Relaxed surfaces of Ti3C2Au2Ag5 (P-3m1)

Miller indices refer to the conventional cell with roughly a = 3.0 Å, c = 22.9 Å. A slab's termination, or an adsorbate's site, needn't be the most stable one. Unless it was free, the lattice is the bulk crystal's, which may come from another functional.

A (0001) slab (5 Ag, 2 Au, 2 C and 3 Ti atoms), relaxed in r2SCAN with the first 7 atoms held:
12
Lattice="3.04 0 0 -1.52 2.6327 0 0 0 35.2187" pbc="T T F"
Ti 0 0 11.915
C 0 1.755 13.215
Ti 1.52 0.878 14.302
Au 0 0 16.479
Ag 0 1.755 18.808
Ag 1.52 0.878 21.071
Ag 0 0 23.338
Au 0 0 7.402
Ti 0 1.755 9.542
C 1.52 0.878 10.61
Ag 0 1.755 25.592
Ag 1.52 0.878 27.83

A (0001) slab (5 Ag, 2 Au, 2 C and 3 Ti atoms), relaxed in r2SCAN with the first 8 atoms held:
12
Lattice="3.04 0 0 -1.52 2.6327 0 0 0 35.2847" pbc="T T F"
Ag 0 1.755 11.885
Ag 1.52 0.878 14.148
Au 0 0 16.477
Ti 0 1.755 18.654
C 1.52 0.878 19.741
Ti 0 0 21.041
C 0 1.755 22.341
Ti 1.52 0.878 23.428
Ag 1.52 0.878 7.378
Ag 0 0 9.627
Au 0 0 25.594
Ag 0 1.755 27.901
